Relaxed crystal structures

K2FeSiO4 (Pc), relaxed in r2SCAN:
{"group": "Pn", "cell": {"a": 8.171, "b": 5.403, "c": 5.256, "beta": 91.78}, "sites": [["Fe", "2a", 0.125, 0.7478, 0], ["Si", "2a", 0.8738, 0.7127, 0.4989], ["K", "2a", 0.6274, 0.7183, -0.0059], ["K", "2a", 0.3735, 0.8136, 0.4814], ["O", "2a", 0.0316, 0.8075, 0.3411], ["O", "2a", 0.9303, 0.6548, 0.7957], ["O", "2a", 0.2264, 0.0847, 0.9882], ["O", "2a", 0.8062, 0.4517, 0.3746]]}

MgFeSiO4 (Imma), relaxed in r2SCAN:
{"group": "Imma", "cell": {"a": 5.845, "b": 5.669, "c": 8.167}, "sites": [["Fe", "4a", 0, 0, 0], ["Mg", "4d", 0.25, 0.25, 0.75], ["Si", "4e", 0, 0.25, 0.3737], ["O", "8h", 0, 0.0108, 0.2573], ["O", "8i", 0.2696, 0.25, 0.0083]]}

LiFeSiO4 (Imma), relaxed in r2SCAN:
{"group": "Imma", "cell": {"a": 5.571, "b": 5.842, "c": 7.843}, "sites": [["Fe", "4a", 0, 0, 0], ["Li", "4d", 0.25, 0.25, 0.75], ["Si", "4e", 0, 0.25, 0.3684], ["O", "8h", 0, 0.0182, 0.2513], ["O", "8i", 0.258, 0.25, 0.0051]]}

LaFeSiO5 (C2/c), relaxed in r2SCAN:
{"group": "C2/c", "cell": {"a": 6.674, "b": 9.039, "c": 6.89, "beta": 110.81}, "sites": [["La", "4e", 0, 0.1663, 0.25], ["Fe", "4b", 0, 0.5, 0], ["Si", "4e", 0, 0.1828, 0.75], ["O", "4e", 0, 0.5732, 0.75], ["O", "8f", 0.1706, 0.0737, 0.9201], ["O", "8f", 0.3911, 0.2138, 0.3807]]}

BiFeSiO5 (C2/c), relaxed in r2SCAN:
{"group": "C2/c", "cell": {"a": 6.605, "b": 8.999, "c": 6.916, "beta": 112.46}, "sites": [["Bi", "4e", 0, 0.1801, 0.25], ["Fe", "4b", 0, 0.5, 0], ["Si", "4e", 0, 0.175, 0.75], ["O", "4e", 0, 0.5783, 0.75], ["O", "8f", 0.1808, 0.0698, 0.922], ["O", "8f", 0.3921, 0.219, 0.3814]]}

Fe2SiO4 (Imm2), relaxed in r2SCAN:
{"group": "Imm2", "cell": {"a": 5.909, "b": 5.669, "c": 8.184}, "sites": [["Fe", "4d", 0, 0.224, 0], ["Fe", "4c", 0.2484, 0, 0.7622], ["Si", "2a", 0, 0, 0.3862], ["Si", "2b", 0, 0.5, 0.6342], ["O", "4d", 0, 0.2354, 0.264], ["O", "4d", 0, 0.2622, 0.748], ["O", "4c", 0.2762, 0, 0.0185], ["O", "4c", 0.2334, 0, 0.4973]]}

NiFeSiO4 (Imma), relaxed in r2SCAN:
{"group": "Imma", "cell": {"a": 5.838, "b": 5.683, "c": 8.106}, "sites": [["Fe", "4a", 0, 0, 0], ["Ni", "4d", 0.25, 0.25, 0.75], ["Si", "4e", 0, 0.25, 0.3761], ["O", "8h", 0, 0.0119, 0.2573], ["O", "8i", 0.2686, 0.25, 0.008]]}

CaFe2SiO6 (C2), relaxed in r2SCAN:
{"group": "C2", "cell": {"a": 9.926, "b": 8.781, "c": 5.435, "beta": 104.81}, "sites": [["Ca", "2a", 0, 0.308, 0], ["Ca", "2b", 0, 0.6766, 0.5], ["Fe", "2a", 0, 0.8986, 0], ["Fe", "2b", 0, 0.0856, 0.5], ["Fe", "4c", 0.2834, 0.8941, 0.4684], ["Si", "4c", 0.2923, 0.0907, 0.9732], ["O", "4c", 0.1215, 0.0847, 0.8915], ["O", "4c", 0.3598, 0.2545, 0.0747], ["O", "4c", 0.356, 0.0328, 0.74], ["O", "4c", 0.3589, 0.9743, 0.2106], ["O", "4c", 0.0933, 0.9027, 0.3625], ["O", "4c", 0.376, 0.7224, 0.5914]]}

CdFe2SiO6 (P-1), relaxed in PBE:
{"group": "P-1", "cell": {"a": 6.652, "b": 7.337, "c": 5.826, "alpha": 110.45, "beta": 104.48, "gamma": 79.77}, "sites": [["Si", "2i", 0.2093, 0.8807, 0.7556], ["Fe", "2i", 0.0925, 0.3585, 0.7667], ["Fe", "2i", 0.38, 0.6816, 0.2221], ["Cd", "2i", 0.2812, 0.2138, 0.2566], ["O", "2i", 0.3199, 0.8536, 0.0296], ["O", "2i", 0.1805, 0.509, 0.1559], ["O", "2i", 0.3824, 0.8271, 0.5763], ["O", "2i", 0.3446, 0.4059, 0.7336], ["O", "2i", 0.13, 0.1164, 0.8361], ["O", "2i", 0.0115, 0.7503, 0.6034]]}

MgFe2SiO6 (P-1), relaxed in PBE:
{"group": "P-1", "cell": {"a": 6.45, "b": 6.143, "c": 5.735, "alpha": 89.5, "beta": 101.56, "gamma": 75.71}, "sites": [["Si", "2i", 0.1813, 0.9503, 0.79], ["Fe", "2i", 0.166, 0.4567, 0.7893], ["Fe", "2i", 0.3241, 0.6644, 0.3074], ["Mg", "2i", 0.3156, 0.1592, 0.3162], ["O", "2i", 0.3146, 0.9124, 0.0706], ["O", "2i", 0.2946, 0.4384, 0.1018], ["O", "2i", 0.3411, 0.9149, 0.5925], ["O", "2i", 0.3504, 0.4153, 0.5766], ["O", "2i", 0.0247, 0.2154, 0.7485], ["O", "2i", 0.0242, 0.7728, 0.743]]}

MnFe2SiO6 (P-1), relaxed in PBE:
{"group": "P-1", "cell": {"a": 6.442, "b": 6.152, "c": 5.81, "alpha": 90.33, "beta": 102.54, "gamma": 75.82}, "sites": [["Si", "2i", 0.1762, 0.9549, 0.7922], ["Fe", "2i", 0.1739, 0.4577, 0.7848], ["Fe", "2i", 0.3199, 0.6706, 0.3057], ["Mn", "2i", 0.3139, 0.1689, 0.3068], ["O", "2i", 0.3116, 0.9175, 0.0734], ["O", "2i", 0.2994, 0.4321, 0.0967], ["O", "2i", 0.34, 0.9138, 0.6032], ["O", "2i", 0.3512, 0.4035, 0.5675], ["O", "2i", 0.0196, 0.2153, 0.7478], ["O", "2i", 0.0223, 0.7723, 0.7438]]}

FeGa2SiO6 (P-1), relaxed in PBE:
{"group": "P-1", "cell": {"a": 6.58, "b": 6.09, "c": 5.743, "alpha": 89.67, "beta": 102.49, "gamma": 73.98}, "sites": [["Si", "2i", 0.1715, 0.9444, 0.7952], ["Ga", "2i", 0.1793, 0.4531, 0.7991], ["Ga", "2i", 0.3136, 0.6602, 0.3135], ["Fe", "2i", 0.344, 0.1413, 0.342], ["O", "2i", 0.3107, 0.9017, 0.0763], ["O", "2i", 0.3043, 0.4175, 0.1142], ["O", "2i", 0.3194, 0.8962, 0.5877], ["O", "2i", 0.3559, 0.4128, 0.5771], ["O", "2i", 0.0279, 0.2213, 0.748], ["O", "2i", 0.0202, 0.7669, 0.7471]]}
